Relaxed structures: R-3c AlF3(10-11) on P63/mmc AgCoO2(0001)

2 cells of AlF3(10-11) on 6 of AgCoO2(0001), with [01-1-1] along [1-100]; the film is strained by +3.0% and −2.4% in the plane and +0.5% along its normal. The learned potential PET-MAD placed the film on the substrate, for up to three pairs of terminations. DFT then relaxed up to 6 Å on each side of the interface, with the rest of the substrate held and the rest of the film rigid, and the same atoms of each slab alone.

The interface (24 Ag, 20 Al, 24 Co, 60 F and 48 O atoms), relaxed in r2SCAN+rVV10:
176
Lattice="0 4.9414 0 -8.5588 0 0 0 0 60.48" pbc="T T F"
Ag -7.125 0.669 7.611
Ag -4.272 0.669 7.611
Ag -1.419 0.669 7.611
O -5.706 1.622 9.294
O -2.853 1.622 9.294
O 0 1.622 9.294
O -7.132 4.153 9.336
O -4.279 4.153 9.336
O -1.426 4.153 9.336
Co -7.134 2.477 10.236
Co -4.281 2.477 10.236
Co -1.428 2.477 10.236
Co -5.707 0.002 10.291
Co -2.854 0.002 10.291
Co -0.002 0.002 10.291
O -7.134 0.843 11.215
O -4.281 0.843 11.215
O -1.428 0.843 11.215
O -5.707 3.282 11.198
O -2.854 3.282 11.198
O -0.001 3.282 11.198
Ag -7.132 0.824 13.307
Ag -4.279 0.824 13.307
Ag -1.427 0.824 13.307
Ag -5.706 3.294 13.307
Ag -2.853 3.294 13.307
Ag 0 3.294 13.307
O -7.132 0.824 15.409
O -4.279 0.824 15.409
O -1.427 0.824 15.409
O -5.706 3.294 15.409
O -2.853 3.294 15.409
O 0 3.294 15.409
Co -5.706 0 16.368
Co -2.853 0 16.368
Co 0 0 16.368
Co -7.132 2.471 16.368
Co -4.279 2.471 16.368
Co -1.427 2.471 16.368
O -5.706 1.647 17.326
O -2.853 1.647 17.326
O 0 1.647 17.326
O -7.132 4.118 17.326
O -4.279 4.118 17.326
O -1.427 4.118 17.326
Ag -5.706 1.647 19.428
Ag -2.853 1.647 19.428
Ag 0 1.647 19.428
Ag -7.132 4.118 19.428
Ag -4.279 4.118 19.428
Ag -1.427 4.118 19.428
O -5.706 1.647 21.53
O -2.853 1.647 21.53
O 0 1.647 21.53
O -7.132 4.118 21.53
O -4.279 4.118 21.53
O -1.427 4.118 21.53
Co -5.706 0 22.489
Co -2.853 0 22.489
Co 0 0 22.489
Co -7.132 2.471 22.489
Co -4.279 2.471 22.489
Co -1.427 2.471 22.489
O -7.132 0.824 23.448
O -4.279 0.824 23.448
O -1.427 0.824 23.448
O -5.706 3.294 23.448
O -2.853 3.294 23.448
O 0 3.294 23.448
Ag -7.132 0.824 25.549
Ag -4.279 0.824 25.549
Ag -1.427 0.824 25.549
Ag -5.706 3.294 25.549
Ag -2.853 3.294 25.549
Ag 0 3.294 25.549
O -4.284 0.798 27.648
O -2.853 3.285 27.633
O -7.138 0.812 27.668
O -1.431 0.804 27.65
O -8.55 3.295 27.653
O -5.727 3.297 27.651
Co -8.553 0.002 28.633
Co -5.721 0.004 28.634
Co -7.138 2.463 28.625
Co -4.29 2.453 28.574
Co -1.423 2.452 28.582
Co -2.859 4.917 28.622
O -2.864 1.639 29.511
O -5.697 1.666 29.546
O -4.281 4.081 29.52
O -1.425 4.083 29.519
O -0.019 1.659 29.557
O -7.144 4.096 29.607
Ag -5.319 3.42 31.348
Ag -0.313 3.455 31.365
Ag -2.763 2.297 31.572
F -5.701 0.707 32.513
F -2.483 0.234 32.651
F -7.125 2.793 32.842
Al -2.461 3.759 33.597
Al -6.697 1.339 33.706
F -8.385 1.139 34.193
F -4.114 3.771 34.251
F -2.043 2.286 34.612
F -6.394 4.782 34.731
F -5.963 2.259 35.013
F -1.736 4.677 34.983
Al -0.977 1.248 35.598
Al -5.247 3.785 35.651
F -0.105 2.709 36.233
F -4.405 0.302 36.263
F -8.419 0.266 36.611
F -4.115 2.786 36.633
F -2.146 1.266 36.968
F -6.417 3.724 37.012
Al -3.827 1.318 37.621
Al -8.114 3.764 37.612
F -5.52 1.353 38.243
F -1.247 3.805 38.232
F -7.836 2.305 38.614
F -3.556 4.776 38.614
F -3.231 2.324 38.98
F -7.511 4.795 38.98
Al -6.701 1.354 39.601
Al -2.422 3.825 39.601
F -1.609 0.383 40.217
F -5.888 2.853 40.217
F -5.571 0.391 40.587
F -1.292 2.862 40.587
F -7.887 1.373 40.969
F -3.607 3.843 40.969
Al -1.033 1.414 41.583
Al -5.313 3.885 41.583
F -2.74 1.485 42.192
F -7.019 3.956 42.192
F -5.056 2.433 42.575
F -0.777 4.903 42.575
F -0.452 2.451 42.941
F -4.731 4.922 42.941
Al -3.922 1.481 43.563
Al -8.201 3.951 43.563
F -7.388 0.509 44.178
F -3.108 2.98 44.178
F -2.792 0.518 44.549
F -7.071 2.989 44.549
F -5.107 1.5 44.93
F -0.828 3.97 44.93
Al -6.812 1.541 45.544
Al -2.533 4.012 45.544
F -8.519 1.612 46.154
F -4.24 4.083 46.154
F -6.556 0.089 46.536
F -2.276 2.56 46.536
F -1.951 0.108 46.902
F -6.231 2.578 46.902
Al -1.121 1.57 47.529
Al -5.423 4.074 47.515
F -4.621 0.657 48.094
F -0.306 3.031 48.17
F -4.247 3.161 48.525
F -0.085 0.528 48.554
F -2.327 1.618 48.89
F -6.564 4.113 48.91
Al -4.034 1.658 49.462
Al -8.243 3.997 49.572
F -5.661 1.795 50.111
F -1.398 3.997 50.275
F -3.666 0.175 50.387
F -7.912 2.541 50.485
F -7.848 0.138 50.927
F -3.445 2.577 50.981
Al -2.731 4.09 51.369
Al -6.71 1.35 51.54
F -5.56 0.221 52.049
F -6.99 2.344 52.833
F -2.284 4.543 52.86

The strained slab of R-3c AlF3(10-11) alone (20 Al and 60 F atoms), relaxed in r2SCAN+rVV10:
80
Lattice="0 4.9414 0 -8.5588 0 0 0 0 34.56" pbc="T T F"
F -2.184 3.961 6.953
F -6.938 1.891 7.07
F -4.697 1.068 8.191
Al -6.374 1.222 8.462
Al -2.539 3.689 8.502
F -8.234 1.193 9.066
F -4.143 3.604 9.052
F -1.957 2.236 9.222
F -6.414 4.606 9.359
F -1.76 4.747 9.623
F -6.136 2.238 9.905
Al -0.884 1.264 10.323
Al -5.311 3.719 10.433
F -4.46 0.25 11.025
F -0.173 2.754 11.03
F -8.455 0.269 11.418
F -4.152 2.756 11.415
F -2.182 1.256 11.631
F -6.449 3.761 11.808
Al -3.838 1.285 12.376
Al -8.137 3.761 12.405
F -5.53 1.335 13.019
F -1.267 3.8 13.019
F -7.848 2.291 13.389
F -3.568 4.761 13.389
F -3.243 2.309 13.755
F -7.523 4.78 13.755
Al -6.714 1.339 14.377
Al -2.434 3.81 14.377
F -1.621 0.368 14.992
F -5.9 2.838 14.992
F -5.583 0.376 15.362
F -1.304 2.847 15.362
F -7.899 1.358 15.744
F -3.62 3.828 15.744
Al -1.045 1.399 16.358
Al -5.325 3.87 16.358
F -2.752 1.47 16.967
F -7.031 3.941 16.967
F -5.068 2.418 17.35
F -0.789 4.888 17.35
F -0.464 2.437 17.716
F -4.743 4.907 17.716
Al -3.934 1.466 18.338
Al -8.213 3.937 18.338
F -7.4 0.495 18.953
F -3.121 2.965 18.953
F -2.804 0.503 19.324
F -7.083 2.974 19.324
F -5.119 1.485 19.705
F -0.84 3.955 19.705
Al -6.825 1.526 20.319
Al -2.545 3.997 20.319
F -8.531 1.597 20.928
F -4.252 4.068 20.928
F -6.568 0.074 21.311
F -2.289 2.545 21.311
F -1.964 0.093 21.677
F -6.243 2.563 21.677
Al -1.133 1.555 22.304
Al -5.436 4.06 22.29
F -4.633 0.642 22.869
F -0.319 3.017 22.945
F -0.097 0.513 23.329
F -4.26 3.147 23.3
F -2.34 1.603 23.665
F -6.576 4.098 23.685
Al -4.046 1.643 24.237
Al -8.256 3.982 24.347
F -5.673 1.78 24.886
F -1.41 3.982 25.05
F -3.678 0.161 25.162
F -7.925 2.526 25.26
F -7.86 0.123 25.702
F -3.457 2.562 25.756
Al -2.743 4.075 26.144
Al -6.722 1.335 26.315
F -5.572 0.206 26.824
F -7.002 2.33 27.608
F -2.296 4.528 27.635
